Crystal record: SrPb3Ti4O12 (Amm2)

The starting structure is a guess, made by putting other elements into another crystal's structure, and relaxing or resizing it with learned potentials.

VASP relaxed the cell in r2SCAN, with PBE PAW potentials (O, Ti_sv, Sr_sv, Pb_d), a 520 eV cutoff, Gaussian smearing of 0.02 eV. That geometry also served for the hybrid HSE06 (VASP). A copy was also relaxed with PBEsol (GPAW) and the machine-learned potential MACE-MPA-0+D3(BJ).

Computing times, on virtual CPUs of a shared Intel Xeon server
Method | k-points | One run
r2SCAN (VASP) | 3×4×4 | not given
r2SCAN (GPAW) | 3×4×4 | 24 min on 8 CPUs
PBEsol (GPAW) | 3×4×4 | 4.6 min on 8 CPUs
rSCAN (VASP) | 3×4×4 | not given
TASK (GPAW) | 3×4×4 | 18 min on 8 CPUs
HSE06 (VASP) | 2×2×2 | not given
HSE12 (VASP) | 2×2×2 | not given
MACE-MPA-0+D3(BJ) | n/a | 1 s on 1 CPU
One run is the wall time to compute the 20-atom cell from scratch, at fixed geometry with those k-points, plus any analysis of its bands, orbitals and charges, which differs between methods.

Spin-orbit coupling is left out of the properties listed below, though the crystal holds Pb.

Orthorhombic, Amm2 (No. 38), with a = 7.809 Å, b = 7.800 Å, c = 8.258 Å
O 4c (0.249, 0, 0.705), 4c (0.249, 0, 0.212), 4d (0, 0.256, 0.211), 4e (1/2, 0.251, 0.207), 8f (0.244, 0.258, 0.461)
Ti 8f (0.248, 0.248, 0.244)
Sr 2a (0, 0, 0.995)
Pb 2a (0, 0, 0.511), 2b (1/2, 0, 0.518), 2b (1/2, 0, 0.014)

Pb has 8 O at 2.49 to 2.87 Å.

Property | r2SCAN | HSE06 | PBEsol | MACE-MPA-0+D3(BJ)
Band gap (eV) | 2.18 | 3.04 | 1.71 | n/a
Formation energy (eV/atom) | −2.809 | n/a | −2.579 | −2.736
Volume per atom (Å³) | 12.57 | n/a | 12.36 | 12.56
Bulk modulus (GPa) | n/a | n/a | n/a | 107
Harmonic-mean hole mass (m_e) | 0.65 | n/a | 0.60 | n/a

In r2SCAN the gap is nearly direct; the valence edge is mainly O p and Pb s; the conduction edge is mainly Ti d.

At 0 K, MACE-MPA-0+D3(BJ) finds no imaginary vibration in a supercell of 80 atoms.